Relaxed structures from a DFT study of gaseous InMe(iPr); name: isopropyl(methyl)indium

They can include metastable forms and fragments. An ion may have rearranged or come apart. Learned potentials proposed many of the starting structures.

The neutral form of InMe(iPr) (4 C, 10 H and 1 In atoms, doublet), relaxed in ωB97X-D3(BJ):
15
pbc="F F F"
In 0.456 0.689 1.642
C 2.405 -0.127 1.068
H 2.27 -1.117 0.601
H 3.092 -0.223 1.921
H 2.867 0.541 0.321
C -0.583 0.974 -1.224
C -1.113 0.419 0.1
C -1.445 -1.072 0.004
H 0.355 0.476 -1.527
H -0.38 2.057 -1.173
H -1.308 0.817 -2.046
H -2.013 0.977 0.403
H -1.869 -1.468 0.942
H -0.551 -1.675 -0.236
H -2.184 -1.269 -0.797

The cation of InMe(iPr) (4 C, 10 H and 1 In atoms, charge +1, singlet), relaxed in ωB97X-D3(BJ):
15
pbc="F F F"
In 0.978 0.098 0.693
C 2.914 -0.112 1.447
H 3.26 -1.145 1.294
H 2.916 0.119 2.523
H 3.591 0.581 0.924
C -0.94 0.981 -1.466
C -0.982 0.303 -0.089
C -1.696 -1.056 -0.107
H -0.42 0.365 -2.217
H -0.464 1.974 -1.44
H -1.972 1.125 -1.825
H -1.483 0.971 0.633
H -1.76 -1.52 0.89
H -1.212 -1.77 -0.793
H -2.729 -0.913 -0.466

The anion of InMe(iPr) (4 C, 10 H and 1 In atoms, charge -1, singlet), relaxed in ωB97X-D3(BJ):
15
pbc="F F F"
In 0.341 0.803 1.944
C 2.168 -0.122 0.924
H 1.92 -1.021 0.327
H 2.957 -0.392 1.649
H 2.6 0.625 0.228
C -0.447 0.942 -1.162
C -1.051 0.431 0.144
C -1.36 -1.062 0.055
H 0.519 0.446 -1.371
H -0.244 2.029 -1.126
H -1.097 0.766 -2.051
H -1.996 0.976 0.339
H -1.84 -1.439 0.979
H -0.435 -1.652 -0.087
H -2.036 -1.328 -0.79

The neutral form of In(iPr) (3 C, 7 H and 1 In atoms, singlet), relaxed in ωB97X-D3(BJ):
11
pbc="F F F"
In -1.857 -1.622 0.66
C -0.613 0.777 -0.836
C -0.115 -0.535 -0.227
C 0.913 -0.276 0.876
H -1.142 1.391 -0.094
H 0.209 1.397 -1.22
H -1.306 0.611 -1.668
H 0.352 -1.139 -1.015
H 0.473 0.277 1.717
H 1.762 0.325 0.522
H 1.325 -1.206 1.284

The cation of In(iPr) (3 C, 7 H and 1 In atoms, charge +1, doublet), relaxed in ωB97X-D3(BJ):
11
pbc="F F F"
In -1.874 -1.67 0.659
C -0.644 0.797 -0.843
C 0.055 -0.414 -0.306
C 0.931 -0.281 0.902
H -1.124 1.386 -0.056
H 0.105 1.454 -1.307
H -1.373 0.56 -1.621
H 0.363 -1.157 -1.043
H 0.459 0.302 1.699
H 1.84 0.267 0.615
H 1.263 -1.244 1.299

The anion of In(iPr) (3 C, 7 H and 1 In atoms, charge -1, doublet), relaxed in ωB97X-D3(BJ):
11
pbc="F F F"
In -0.735 -2.138 -1.324
C -1.133 0.497 0.36
C -0.042 -0.552 0.183
C 1.255 0.095 -0.29
H -0.848 1.305 1.059
H -1.374 0.977 -0.598
H -2.064 0.057 0.74
H 0.136 -1.05 1.145
H 1.124 0.556 -1.278
H 2.066 -0.638 -0.386
H 1.615 0.89 0.389
